Relaxed structures from a DFT study of the Σ33 (225)[1-10] symmetric tilt grain boundary in fcc Cu

They can include metastable forms and reference structures, such as a clean host or a free molecule. Learned potentials proposed many of the starting structures, and made any amorphous part.

The cleaved cell (Cu128), relaxed in r2SCAN under constraints:
128
Lattice="2.5284 0 0 0 14.5244 0 0 0 53.0325" pbc="T T F"
Cu 1.896 4.842 6.391
Cu 0.632 0.624 6.646
Cu 0.632 6.784 7.236
Cu 1.896 2.598 7.432
Cu 0.632 12.941 7.787
Cu 1.896 8.73 8.123
Cu 0.632 4.536 8.455
Cu 1.896 0.38 8.711
Cu 0.632 10.723 8.928
Cu 1.896 6.539 9.39
Cu 0.632 2.362 9.656
Cu 1.896 12.684 9.907
Cu 0.632 8.538 10.275
Cu 1.896 4.348 10.618
Cu 0.632 0.17 10.872
Cu 1.896 10.518 11.151
Cu 0.632 6.336 11.56
Cu 1.896 2.16 11.839
Cu 0.632 12.505 12.083
Cu 1.896 8.319 12.454
Cu 0.632 4.14 12.797
Cu 1.896 14.494 13.044
Cu 0.632 10.307 13.331
Cu 1.896 6.114 13.748
Cu 0.632 1.951 14.019
Cu 1.896 12.298 14.245
Cu 0.632 8.093 14.637
Cu 1.896 3.926 14.989
Cu 0.632 14.286 15.216
Cu 1.896 10.086 15.493
Cu 0.632 5.893 15.953
Cu 1.896 1.74 16.206
Cu 0.632 12.084 16.395
Cu 1.896 7.871 16.826
Cu 0.632 3.704 17.195
Cu 1.896 14.067 17.385
Cu 0.632 9.879 17.64
Cu 1.896 5.668 18.181
Cu 0.632 1.494 18.395
Cu 1.896 11.882 18.535
Cu 0.632 7.684 19.012
Cu 1.896 3.455 19.404
Cu 0.632 13.831 19.57
Cu 1.896 9.695 19.769
Cu 0.632 5.444 20.31
Cu 1.896 1.262 20.59
Cu 0.632 11.649 20.752
Cu 1.896 7.464 21.118
Cu 0.632 3.224 21.595
Cu 1.896 13.601 21.784
Cu 0.632 9.457 21.981
Cu 1.896 5.218 22.438
Cu 0.632 1.033 22.787
Cu 1.896 11.42 22.95
Cu 0.632 7.242 23.226
Cu 1.896 2.989 23.81
Cu 0.632 13.376 24.011
Cu 1.896 9.228 24.185
Cu 0.632 4.996 24.553
Cu 1.896 0.804 24.98
Cu 0.632 11.188 25.128
Cu 1.896 7.026 25.329
Cu 0.632 2.75 26.092
Cu 1.896 13.15 26.269
Cu 0.632 9.004 26.413
Cu 1.896 4.88 26.653
Cu 1.896 0.908 27.407
Cu 0.632 11.309 27.532
Cu 1.896 7.157 27.688
Cu 1.896 3.128 28.425
Cu 0.632 13.582 28.513
Cu 1.896 9.444 28.605
Cu 0.632 5.257 28.751
Cu 0.632 1.302 29.621
Cu 1.896 11.733 29.68
Cu 0.632 7.576 29.766
Cu 0.632 3.537 30.69
Cu 1.896 13.983 30.741
Cu 1.896 5.664 30.82
Cu 0.632 9.862 30.762
Cu 1.896 1.703 31.852
Cu 1.896 7.98 31.851
Cu 0.632 12.123 31.852
Cu 0.632 6.057 32.858
Cu 1.896 10.239 32.917
Cu 1.896 3.944 32.962
Cu 0.632 14.364 32.955
Cu 0.632 8.333 33.955
Cu 1.896 12.474 34.034
Cu 0.632 2.077 34.085
Cu 1.896 6.378 34.892
Cu 0.632 10.561 35.078
Cu 1.896 0.173 35.163
Cu 0.632 4.297 35.261
Cu 1.896 8.617 36.073
Cu 0.632 12.775 36.221
Cu 1.896 2.387 36.32
Cu 0.632 6.622 36.945
Cu 1.896 10.831 37.245
Cu 0.632 0.453 37.373
Cu 1.896 4.582 37.544
Cu 0.632 8.844 38.192
Cu 1.896 13.029 38.406
Cu 0.632 2.647 38.562
Cu 1.896 6.835 39.053
Cu 0.632 11.052 39.391
Cu 1.896 0.694 39.578
Cu 0.632 4.83 39.802
Cu 1.896 9.055 40.319
Cu 0.632 13.251 40.587
Cu 1.896 2.875 40.784
Cu 0.632 7.045 41.191
Cu 1.896 11.265 41.542
Cu 0.632 0.908 41.783
Cu 1.896 5.052 42.033
Cu 0.632 9.256 42.455
Cu 1.896 13.465 42.764
Cu 0.632 3.069 42.982
Cu 1.896 7.232 43.353
Cu 0.632 11.462 43.693
Cu 1.896 1.102 44.017
Cu 0.632 5.288 44.28
Cu 1.896 9.45 44.591
Cu 0.632 13.653 44.922
Cu 1.896 3.325 45.062
Cu 0.632 7.488 45.482
Cu 1.896 11.697 45.84
Cu 0.632 9.718 46.641
